Relaxed structures from a DFT study of C2H4 adsorbed on Si(100)-(2×1), with one H on each dimer atom

They can include metastable forms and reference structures, such as a clean host or a free molecule. Learned potentials proposed many of the starting structures, and made any amorphous part.

A slab (C2H28Si56), relaxed in r2SCAN+rVV10 with the first 32 atoms held:
86
Lattice="10.8715 0 0 0 10.8715 0 0 0 31" pbc="T T F"
H 0.806 0.806 5.006
H 6.239 0.804 5
H 1.912 1.912 5.006
H 7.35 1.914 5
H 3.524 3.524 5.006
H 8.957 3.522 5
H 4.63 4.63 5.006
H 10.068 4.632 5
H 0.804 6.239 5
H 6.242 6.242 5.006
H 7.348 7.348 5.006
H 1.914 7.35 5
H 3.522 8.957 5
H 8.959 8.959 5.006
H 4.632 10.068 5
H 10.066 10.066 5.006
Si 0 0 5.928
Si 5.436 0 5.928
Si 2.718 2.718 5.928
Si 8.154 2.718 5.928
Si 0 5.436 5.928
Si 5.436 5.436 5.928
Si 2.718 8.154 5.928
Si 8.154 8.154 5.928
Si 4.077 1.359 7.287
Si 9.513 1.359 7.287
Si 1.359 4.077 7.287
Si 6.795 4.077 7.287
Si 4.077 6.795 7.287
Si 9.513 6.795 7.287
Si 1.359 9.513 7.287
Si 6.795 9.513 7.287
Si 8.131 0.024 8.644
Si 5.459 2.695 8.643
Si 10.848 2.741 8.644
Si 8.177 5.413 8.644
Si 2.695 5.46 8.644
Si 0.024 8.131 8.644
Si 5.412 8.177 8.644
Si 2.741 10.848 8.644
Si 1.359 1.357 9.918
Si 4.077 4.078 9.917
Si 6.793 6.795 9.917
Si 9.514 9.513 9.918
Si 6.795 1.359 10.084
Si 9.513 4.077 10.084
Si 1.36 6.796 10.086
Si 4.075 9.512 10.086
Si 2.718 2.719 11.23
Si 5.435 5.436 11.234
Si 8.153 8.154 11.23
Si 0.001 10.87 11.236
Si 5.435 0 11.484
Si 8.154 2.718 11.484
Si 0 5.436 11.484
Si 2.718 8.154 11.491
Si 9.589 1.282 12.725
Si 4 1.436 12.721
Si 1.436 4 12.722
Si 6.718 4.153 12.725
Si 4.154 6.717 12.731
Si 9.435 6.872 12.721
Si 6.871 9.435 12.722
Si 1.282 9.589 12.734
Si 2.211 0.514 13.944
Si 0.506 2.213 13.942
Si 4.929 3.223 13.942
Si 3.225 4.923 13.945
Si 7.648 5.942 13.942
Si 5.948 7.646 13.945
Si 10.357 8.66 13.945
Si 8.658 10.365 13.942
H 2.597 0.152 15.34
H 0.129 2.592 15.337
H 5.306 2.843 15.336
H 2.841 5.292 15.339
H 8.028 5.565 15.336
H 5.579 8.029 15.339
H 10.719 8.274 15.34
H 8.278 10.742 15.337
H 2.742 8.1 15.557
C 2.621 8.258 16.625
H 1.892 9.002 16.923
H 4.054 6.829 17.209
C 3.326 7.574 17.513
H 3.204 7.731 18.578

A slab (C2H28Si56), relaxed in r2SCAN+rVV10 with the first 32 atoms held:
86
Lattice="10.8715 0 0 0 10.8715 0 0 0 31" pbc="T T F"
H 0.806 0.806 5.006
H 6.239 0.804 5
H 1.912 1.912 5.006
H 7.35 1.914 5
H 3.524 3.524 5.006
H 8.957 3.522 5
H 4.63 4.63 5.006
H 10.068 4.632 5
H 0.804 6.239 5
H 6.242 6.242 5.006
H 7.348 7.348 5.006
H 1.914 7.35 5
H 3.522 8.957 5
H 8.959 8.959 5.006
H 4.632 10.068 5
H 10.066 10.066 5.006
Si 0 0 5.928
Si 5.436 0 5.928
Si 2.718 2.718 5.928
Si 8.154 2.718 5.928
Si 0 5.436 5.928
Si 5.436 5.436 5.928
Si 2.718 8.154 5.928
Si 8.154 8.154 5.928
Si 4.077 1.359 7.287
Si 9.513 1.359 7.287
Si 1.359 4.077 7.287
Si 6.795 4.077 7.287
Si 4.077 6.795 7.287
Si 9.513 6.795 7.287
Si 1.359 9.513 7.287
Si 6.795 9.513 7.287
Si 8.131 0.025 8.644
Si 5.46 2.695 8.644
Si 10.848 2.741 8.644
Si 8.177 5.412 8.644
Si 2.695 5.459 8.643
Si 0.024 8.131 8.644
Si 5.413 8.177 8.644
Si 2.741 10.849 8.644
Si 1.359 1.359 9.917
Si 4.079 4.078 9.917
Si 6.795 6.794 9.917
Si 9.513 9.515 9.917
Si 6.796 1.361 10.086
Si 9.512 4.076 10.085
Si 1.359 6.795 10.084
Si 4.078 9.514 10.084
Si -0.001 0.002 11.235
Si 2.719 2.719 11.23
Si 5.437 5.435 11.235
Si 8.154 8.155 11.23
Si 5.437 0.002 11.484
Si 8.154 2.719 11.491
Si 0 5.436 11.483
Si 2.719 8.154 11.484
Si 9.591 1.283 12.733
Si 4.001 1.438 12.723
Si 1.437 4 12.721
Si 6.718 4.156 12.733
Si 4.154 6.72 12.724
Si 9.436 6.872 12.721
Si 6.873 9.437 12.723
Si 1.284 9.59 12.724
Si 2.215 0.507 13.942
Si 0.515 2.211 13.945
Si 4.923 3.228 13.946
Si 3.223 4.931 13.941
Si 7.647 5.951 13.945
Si 5.943 7.65 13.942
Si 10.367 8.658 13.941
Si 8.663 10.359 13.946
H 2.594 0.13 15.336
H 0.149 2.591 15.341
H 5.287 2.849 15.342
H 2.843 5.308 15.336
H 8.026 5.585 15.34
H 5.565 8.03 15.336
H 10.744 8.278 15.336
H 8.285 10.723 15.343
H 8.191 2.759 15.519
C 8.083 2.65 16.593
H 7.358 1.92 16.933
H 9.524 4.101 17.094
C 8.801 3.372 17.44
H 8.693 3.263 18.513

A slab (C2H28Si56), relaxed in r2SCAN+rVV10 with the first 32 atoms held:
86
Lattice="10.8715 0 0 0 10.8715 0 0 0 31" pbc="T T F"
H 0.806 0.806 5.006
H 6.239 0.804 5
H 1.912 1.912 5.006
H 7.35 1.914 5
H 3.524 3.524 5.006
H 8.957 3.522 5
H 4.63 4.63 5.006
H 10.068 4.632 5
H 0.804 6.239 5
H 6.242 6.242 5.006
H 7.348 7.348 5.006
H 1.914 7.35 5
H 3.522 8.957 5
H 8.959 8.959 5.006
H 4.632 10.068 5
H 10.066 10.066 5.006
Si 0 0 5.928
Si 5.436 0 5.928
Si 2.718 2.718 5.928
Si 8.154 2.718 5.928
Si 0 5.436 5.928
Si 5.436 5.436 5.928
Si 2.718 8.154 5.928
Si 8.154 8.154 5.928
Si 4.077 1.359 7.287
Si 9.513 1.359 7.287
Si 1.359 4.077 7.287
Si 6.795 4.077 7.287
Si 4.077 6.795 7.287
Si 9.513 6.795 7.287
Si 1.359 9.513 7.287
Si 6.795 9.513 7.287
Si 8.129 0.024 8.643
Si 5.459 2.695 8.644
Si 10.849 2.741 8.644
Si 8.177 5.413 8.644
Si 2.695 5.458 8.644
Si 0.023 8.131 8.643
Si 5.413 8.178 8.644
Si 2.743 10.848 8.643
Si 1.362 1.36 9.916
Si 4.077 4.076 9.919
Si 6.795 6.796 9.918
Si 9.51 9.512 9.916
Si 6.793 1.358 10.086
Si 9.512 4.077 10.083
Si 1.359 6.795 10.083
Si 4.08 9.514 10.085
Si 0 0 11.225
Si 2.721 2.715 11.238
Si 5.436 5.436 11.232
Si 8.151 8.156 11.236
Si 5.436 0.001 11.492
Si 8.152 2.719 11.483
Si 0 5.435 11.483
Si 2.72 8.153 11.482
Si 9.591 1.282 12.717
Si 4.001 1.433 12.737
Si 1.436 4.001 12.724
Si 6.717 4.154 12.725
Si 4.155 6.719 12.724
Si 9.435 6.87 12.723
Si 6.871 9.438 12.735
Si 1.282 9.589 12.714
Si 2.201 0.504 13.94
Si 0.504 2.211 13.939
Si 4.928 3.23 13.948
Si 3.224 4.931 13.943
Si 7.646 5.943 13.944
Si 5.942 7.645 13.949
Si 10.37 8.658 13.937
Si 8.673 10.363 13.939
H 2.554 0.113 15.334
H 0.123 2.586 15.333
H 5.309 2.87 15.346
H 2.845 5.31 15.337
H 8.025 5.563 15.338
H 5.56 8.014 15.344
H 10.751 8.284 15.331
H 8.325 10.745 15.337
H 6.553 1.017 16.824
C 5.948 0.142 17.027
H 6.465 10.062 17.061
C 4.641 0.23 17.229
H 4.124 1.182 17.196
H 4.036 10.226 17.434

A slab (C2H28Si56), relaxed in r2SCAN+rVV10 with the first 32 atoms held:
86
Lattice="10.8715 0 0 0 10.8715 0 0 0 31" pbc="T T F"
H 0.806 0.806 5.006
H 6.239 0.804 5
H 1.912 1.912 5.006
H 7.35 1.914 5
H 3.524 3.524 5.006
H 8.957 3.522 5
H 4.63 4.63 5.006
H 10.068 4.632 5
H 0.804 6.239 5
H 6.242 6.242 5.006
H 7.348 7.348 5.006
H 1.914 7.35 5
H 3.522 8.957 5
H 8.959 8.959 5.006
H 4.632 10.068 5
H 10.066 10.066 5.006
Si 0 0 5.928
Si 5.436 0 5.928
Si 2.718 2.718 5.928
Si 8.154 2.718 5.928
Si 0 5.436 5.928
Si 5.436 5.436 5.928
Si 2.718 8.154 5.928
Si 8.154 8.154 5.928
Si 4.077 1.359 7.287
Si 9.513 1.359 7.287
Si 1.359 4.077 7.287
Si 6.795 4.077 7.287
Si 4.077 6.795 7.287
Si 9.513 6.795 7.287
Si 1.359 9.513 7.287
Si 6.795 9.513 7.287
Si 8.131 0.024 8.644
Si 5.459 2.696 8.644
Si 10.849 2.741 8.644
Si 8.176 5.413 8.643
Si 2.695 5.459 8.644
Si 0.025 8.13 8.644
Si 5.411 8.177 8.643
Si 2.741 10.848 8.644
Si 1.359 1.357 9.918
Si 4.077 4.079 9.919
Si 6.792 6.794 9.917
Si 9.516 9.513 9.916
Si 6.795 1.36 10.083
Si 9.514 4.078 10.083
Si 1.362 6.796 10.086
Si 4.074 9.511 10.085
Si 2.719 2.717 11.231
Si 5.433 5.439 11.238
Si 8.155 8.153 11.226
Si 0.003 10.869 11.236
Si 5.434 -0.001 11.481
Si 8.155 2.719 11.483
Si 0.002 5.436 11.484
Si 2.718 8.153 11.493
Si 9.59 1.285 12.723
Si 4 1.433 12.723
Si 1.437 3.998 12.723
Si 6.72 4.154 12.724
Si 4.154 6.721 12.74
Si 9.435 6.872 12.719
Si 6.872 9.436 12.714
Si 1.283 9.588 12.736
Si 2.212 0.509 13.949
Si 0.508 2.211 13.944
Si 4.933 3.22 13.941
Si 3.228 4.92 13.945
Si 7.649 5.944 13.941
Si 5.953 7.651 13.943
Si 10.352 8.665 13.94
Si 8.654 10.369 13.936
H 2.595 0.141 15.344
H 0.129 2.592 15.337
H 5.309 2.842 15.336
H 2.847 5.268 15.345
H 8.031 5.567 15.335
H 5.598 8.043 15.337
H 10.698 8.289 15.34
H 8.274 10.742 15.331
H 1.739 7.146 16.466
C 2.345 7.919 16.924
H 1.877 8.887 17.061
H 4.059 6.719 17.164
C 3.594 7.689 17.301
H 4.202 8.458 17.763

A slab (C2H28Si56), relaxed in r2SCAN+rVV10 with the first 32 atoms held:
86
Lattice="10.8715 0 0 0 10.8715 0 0 0 31" pbc="T T F"
H 0.806 0.806 5.006
H 6.239 0.804 5
H 1.912 1.912 5.006
H 7.35 1.914 5
H 3.524 3.524 5.006
H 8.957 3.522 5
H 4.63 4.63 5.006
H 10.068 4.632 5
H 0.804 6.239 5
H 6.242 6.242 5.006
H 7.348 7.348 5.006
H 1.914 7.35 5
H 3.522 8.957 5
H 8.959 8.959 5.006
H 4.632 10.068 5
H 10.066 10.066 5.006
Si 0 0 5.928
Si 5.436 0 5.928
Si 2.718 2.718 5.928
Si 8.154 2.718 5.928
Si 0 5.436 5.928
Si 5.436 5.436 5.928
Si 2.718 8.154 5.928
Si 8.154 8.154 5.928
Si 4.077 1.359 7.287
Si 9.513 1.359 7.287
Si 1.359 4.077 7.287
Si 6.795 4.077 7.287
Si 4.077 6.795 7.287
Si 9.513 6.795 7.287
Si 1.359 9.513 7.287
Si 6.795 9.513 7.287
Si 8.13 0.024 8.643
Si 5.456 2.695 8.644
Si 10.849 2.742 8.645
Si 8.18 5.412 8.642
Si 2.695 5.458 8.644
Si 0.024 8.127 8.642
Si 5.412 8.178 8.643
Si 2.74 10.853 8.645
Si 1.362 1.366 9.924
Si 4.074 4.075 9.92
Si 6.797 6.795 9.912
Si 9.513 9.51 9.912
Si 6.792 1.359 10.083
Si 9.514 4.077 10.086
Si 1.358 6.792 10.086
Si 4.076 9.516 10.083
Si 5.442 5.432 11.224
Si 8.153 8.154 11.23
Si 0.003 10.865 11.225
Si 2.714 2.729 11.252
Si 5.433 0.003 11.487
Si 8.151 2.718 11.482
Si 0.003 5.432 11.493
Si 2.72 8.153 11.479
Si 9.587 1.274 12.708
Si 4.001 1.439 12.734
Si 6.715 4.15 12.725
Si 4.154 6.709 12.706
Si 9.434 6.871 12.723
Si 6.87 9.436 12.722
Si 1.284 9.586 12.722
Si 1.44 4.015 12.76
Si 2.208 0.505 13.943
Si 0.495 2.198 13.936
Si 4.918 3.237 13.947
Si 7.643 5.943 13.94
Si 5.938 7.644 13.931
Si 10.363 8.66 13.939
Si 8.661 10.364 13.938
Si 3.227 4.962 13.986
H 2.577 0.127 15.341
H 0.073 2.523 15.329
H 5.312 2.858 15.34
H 8.019 5.569 15.337
H 5.56 8.024 15.327
H 10.741 8.283 15.335
H 8.288 10.747 15.333
C 2.856 5.557 15.748
H 2.236 6.457 15.666
H 3.813 5.889 16.166
H 1.188 4.289 16.322
H 2.761 3.597 16.7
C 2.194 4.531 16.664
H 2.115 4.908 17.686
